Relaxed structures from a DFT study of an ordered monolayer of the carboxylic acid C5H10O2 (R-COOH → RCOO* + H*, R = butyl, H* on a surface anion) on bare monoclinic HfO2(-111)

They can include metastable forms, forms that only their symmetry keeps from distorting, and reference structures, such as a clean host or a free molecule. Many lattices were held, and may come from another functional. Learned potentials proposed many of the starting structures, and made any amorphous part.

A slab (10 C, 20 H, 12 Hf and 28 O atoms), relaxed in rev-vdW-DF2 with the first 12 atoms held:
70
Lattice="6.2653 3.6776 0 -5.6051 3.6776 0 0 0 36" pbc="T T F"
O -3.946 3.174 1
O 4.985 4.093 1.448
O -1.22 4.177 1.553
Hf -2.428 2.306 1.904
O 2.559 4.306 1.949
O 1.771 1.988 2.135
Hf 3.791 2.556 2.16
Hf 0.645 3.773 2.445
Hf -5.026 3.994 2.425
O 0.221 5.776 2.943
O -0.571 2.208 3.154
O -3.358 3.061 3.492
O 3.736 2.908 4.126
O 1.034 3.854 4.503
O 0.228 0.268 4.738
Hf -0.121 5.71 5.056
O -1.39 4.098 5.204
Hf -0.283 2.261 5.288
Hf -3.334 3.499 5.48
O -2.215 1.679 5.571
Hf 2.786 3.779 5.749
O 1.78 1.828 6.009
O 1.641 5.602 6.275
O 4.462 2.856 6.63
O -0.239 2.692 7.331
O -2.983 3.623 7.66
O 2.418 3.664 7.863
Hf 1.454 1.719 8.119
O 0.189 0.134 8.272
Hf 1.968 5.672 8.422
Hf 4.507 3.292 8.651
O 0.014 5.075 8.688
Hf -1.256 3.472 8.957
O -2.287 1.587 9.078
O -2.435 5.364 9.43
O 0.484 2.511 9.783
H -2.668 5.338 10.488
O 1.748 6.142 10.502
H 0.474 2.263 10.724
O 5.224 3.212 10.719
O -1.437 3.457 11.174
C 0.709 6.444 11.196
O -2.904 5.038 11.837
C -2.11 4.071 12.077
H 1.16 4.11 12.532
H 2.629 5.066 12.61
C 0.814 6.238 12.684
C 1.616 4.982 13.036
H -4.962 3.462 13.099
H -0.206 6.212 13.099
H -1.543 1.541 13.321
H -0.087 2.53 13.409
C -1.933 3.663 13.529
C -1.102 2.417 13.829
H -2.945 3.564 13.96
H -1.501 4.543 14.043
H 2.088 2.593 14.333
H 3.541 3.579 14.52
C 1.69 4.722 14.539
C 2.5 3.467 14.86
H 0.669 4.626 14.949
H 2.131 5.599 15.049
H 0.837 1.01 15.344
C -1.012 2.173 15.342
H 5.626 3.696 15.34
C -0.191 0.944 15.733
H -2.032 2.076 15.755
H -0.579 3.068 15.825
H 2.516 3.25 15.941
H -0.126 0.841 16.828

A slab (10 C, 20 H, 12 Hf and 28 O atoms), relaxed in rev-vdW-DF2 with the first 12 atoms held:
70
Lattice="6.2653 3.6776 0 -5.6051 3.6776 0 0 0 36" pbc="T T F"
O -3.946 3.174 1
O 4.985 4.093 1.448
O -1.22 4.177 1.553
Hf -2.428 2.306 1.904
O 2.559 4.306 1.949
O 1.771 1.988 2.135
Hf 3.791 2.556 2.16
Hf 0.645 3.773 2.445
Hf -5.026 3.994 2.425
O 0.221 5.776 2.943
O -0.571 2.208 3.154
O -3.358 3.061 3.492
O 3.729 2.898 4.123
O 1.033 3.839 4.505
O 0.24 0.279 4.738
Hf -0.12 5.707 5.043
O -1.388 4.1 5.227
Hf -0.279 2.257 5.305
O -2.219 1.678 5.549
Hf -3.335 3.496 5.486
Hf 2.785 3.785 5.744
O 1.798 1.823 6.07
O 1.621 5.606 6.259
O 4.486 2.885 6.604
O -0.27 2.666 7.343
O -2.989 3.481 7.679
O 2.48 3.752 7.857
Hf 1.457 1.719 8.181
O 0.193 0.139 8.345
Hf 1.937 5.696 8.428
Hf 4.482 3.181 8.626
O 0.026 5.092 8.603
Hf -1.238 3.57 8.952
O -2.377 5.366 9.23
O -2.312 1.546 9.362
O 0.497 2.603 9.767
H -2.309 1.564 10.345
O 1.71 6.049 10.529
O 5.222 3.204 10.733
H 0.508 2.512 10.774
O -1.648 3.561 11.053
C 0.739 6.538 11.223
C -1.018 3.395 12.182
O 0.025 2.707 12.308
C 0.985 6.707 12.7
H -4.783 4.012 12.819
H 2.831 5.585 12.84
H 1.385 4.602 13.041
H -1.377 5.214 13.18
H 0.012 6.808 13.206
H -2.704 4.089 13.291
C 1.829 5.579 13.304
C -1.606 4.146 13.36
C -1.098 3.704 14.728
H 0.003 3.682 14.718
C 1.964 5.681 14.822
H -1.411 2.662 14.917
H 3.744 4.425 14.953
H -3.807 2.954 15.09
H 2.222 3.549 15.203
H 0.96 5.728 15.28
C 2.74 4.501 15.406
H -1.247 5.638 15.68
C -1.589 4.603 15.862
H -2.694 4.651 15.851
H 2.869 4.591 16.496
C -1.108 4.133 17.234
H -0.007 4.114 17.281
H -1.465 3.112 17.448
H -1.468 4.791 18.039

A slab (10 C, 20 H, 12 Hf and 28 O atoms), relaxed in rev-vdW-DF2 with the first 12 atoms held:
70
Lattice="6.2653 3.6776 0 -5.6051 3.6776 0 0 0 36" pbc="T T F"
O -3.946 3.174 1
O 4.985 4.093 1.448
O -1.22 4.177 1.553
Hf -2.428 2.306 1.904
O 2.559 4.306 1.949
O 1.771 1.988 2.135
Hf 3.791 2.556 2.16
Hf 0.645 3.773 2.445
Hf -5.026 3.994 2.425
O 0.221 5.776 2.943
O -0.571 2.208 3.154
O -3.358 3.061 3.492
O 3.727 2.891 4.125
O 1.031 3.838 4.507
O 0.238 0.278 4.739
Hf -0.121 5.709 5.049
O -1.384 4.098 5.243
Hf -0.28 2.257 5.306
O -2.221 1.677 5.531
Hf -3.335 3.488 5.479
Hf 2.787 3.786 5.745
O 1.798 1.819 6.059
O 1.627 5.604 6.259
O 4.491 2.903 6.609
O -0.281 2.617 7.359
O -2.994 3.487 7.667
O 2.464 3.728 7.863
Hf 1.469 1.69 8.15
O 0.199 0.126 8.393
Hf 1.943 5.68 8.44
Hf 4.475 3.191 8.641
O 0.012 5.071 8.555
Hf -1.252 3.565 8.952
O -2.392 5.348 9.244
O -2.318 1.569 9.363
O 0.514 2.565 9.787
H -2.329 1.581 10.437
O 1.635 5.914 10.531
H 0.944 2.89 10.595
O 5.158 3.083 10.72
O -1.36 3.725 11.119
C 0.644 6.371 11.221
O -2.184 1.773 11.861
C -1.542 2.842 12.043
C 0.865 6.459 12.712
H -4.694 3.624 12.858
H 1.439 5.564 13.012
H 4.706 3.903 13.234
C -0.95 3.081 13.419
H -0.302 3.969 13.403
H -1.105 5.848 13.357
H -0.315 2.204 13.647
C -0.387 6.662 13.557
H -2.618 4.126 14.328
H -2.738 2.362 14.387
C -2.031 3.203 14.501
C -0.066 6.724 15.05
H -0.021 0.201 15.239
H 0.474 5.808 15.358
H 3.751 4.147 15.635
H 3.588 2.388 15.767
C -1.47 3.211 15.922
C 4.288 3.226 15.91
H -0.755 4.044 16.035
H -0.887 2.286 16.084
H -3.266 2.471 16.917
H -3.154 4.244 16.854
C -2.565 3.32 16.983
H 4.529 3.282 16.984
H -2.145 3.331 18

A slab (5 C, 10 H, 12 Hf and 26 O atoms), relaxed in rev-vdW-DF2 with the first 12 atoms held:
53
Lattice="6.2653 3.6776 0 -5.6051 3.6776 0 0 0 36" pbc="T T F"
O -3.946 3.174 1
O 4.985 4.093 1.448
O -1.22 4.177 1.553
Hf -2.428 2.306 1.904
O 2.559 4.306 1.949
O 1.771 1.988 2.135
Hf 3.791 2.556 2.16
Hf 0.645 3.773 2.445
Hf -5.026 3.994 2.425
O 0.221 5.776 2.943
O -0.571 2.208 3.154
O -3.358 3.061 3.492
O 3.732 2.9 4.126
O 1.034 3.854 4.503
O 0.229 0.273 4.739
Hf -0.11 5.703 5.031
O -1.388 4.1 5.211
Hf -0.286 2.26 5.311
Hf -3.34 3.503 5.489
O -2.219 1.674 5.575
Hf 2.759 3.788 5.747
O 1.784 1.82 6.046
O 1.624 5.615 6.288
O 4.485 2.866 6.599
O -0.219 2.729 7.335
O -2.996 3.577 7.654
O 2.401 3.684 7.83
Hf 1.483 1.726 8.192
Hf 4.502 3.222 8.543
O -5.381 3.807 8.459
Hf 2.04 5.673 8.473
Hf -1.264 3.535 8.931
O 0.102 5.11 8.86
O -2.206 1.504 9.013
O -2.346 5.395 9.272
O 0.462 2.58 9.854
O 2.211 6.282 10.561
H 0.319 2.075 10.674
O -1.946 3.269 11.005
C -3.067 2.787 11.361
H 4.683 4.259 11.35
H -1.814 5.619 11.933
H -0.055 5.719 12.092
H 2.352 4.029 12.236
C 4.51 3.942 12.398
C -1.004 6.099 12.503
C -3.234 2.337 12.791
C 3.15 4.477 12.857
H -0.952 0.744 12.991
H 2.038 6.324 13.153
H -2.457 2.811 13.41
H -1.084 5.767 13.552
H 2.961 4.157 13.898

A slab (5 C, 10 H, 12 Hf and 26 O atoms), relaxed in rev-vdW-DF2 with the first 12 atoms held:
53
Lattice="6.2653 3.6776 0 -5.6051 3.6776 0 0 0 36" pbc="T T F"
O -3.946 3.174 1
O 4.985 4.093 1.448
O -1.22 4.177 1.553
Hf -2.428 2.306 1.904
O 2.559 4.306 1.949
O 1.771 1.988 2.135
Hf 3.791 2.556 2.16
Hf 0.645 3.773 2.445
Hf -5.026 3.994 2.425
O 0.221 5.776 2.943
O -0.571 2.208 3.154
O -3.358 3.061 3.492
O 3.733 2.905 4.125
O 1.035 3.855 4.503
O 0.229 0.273 4.739
Hf -0.11 5.704 5.032
O -1.389 4.1 5.203
Hf -0.286 2.262 5.31
Hf -3.339 3.504 5.489
O -2.217 1.674 5.58
Hf 2.759 3.79 5.746
O 1.784 1.822 6.042
O 1.625 5.616 6.289
O 4.477 2.858 6.601
O -0.215 2.747 7.331
O -2.986 3.576 7.651
O 2.405 3.693 7.831
Hf 1.486 1.729 8.184
O 0.218 0.137 8.405
Hf 4.501 3.23 8.544
Hf 2.043 5.684 8.473
Hf -1.258 3.539 8.933
O 0.11 5.122 8.886
O -2.211 1.505 9.047
O -2.345 5.396 9.268
O 0.456 2.565 9.842
O -4.049 2.764 10.52
H 0.305 2.048 10.652
O -1.921 3.323 11.02
C -3.108 3.015 11.356
H 2.112 1.981 11.986
H 0.254 0.334 12.545
H -0.13 2.909 12.777
C -3.466 2.985 12.822
C 1.761 1.832 13.025
H 2.335 5.686 13.033
C -4.45 4.112 13.179
H 1.219 3.933 13.284
C 0.774 2.934 13.407
H -2.545 3.075 13.419
H 2.666 1.9 13.656
H -4.786 3.969 14.221
H 0.456 2.834 14.458
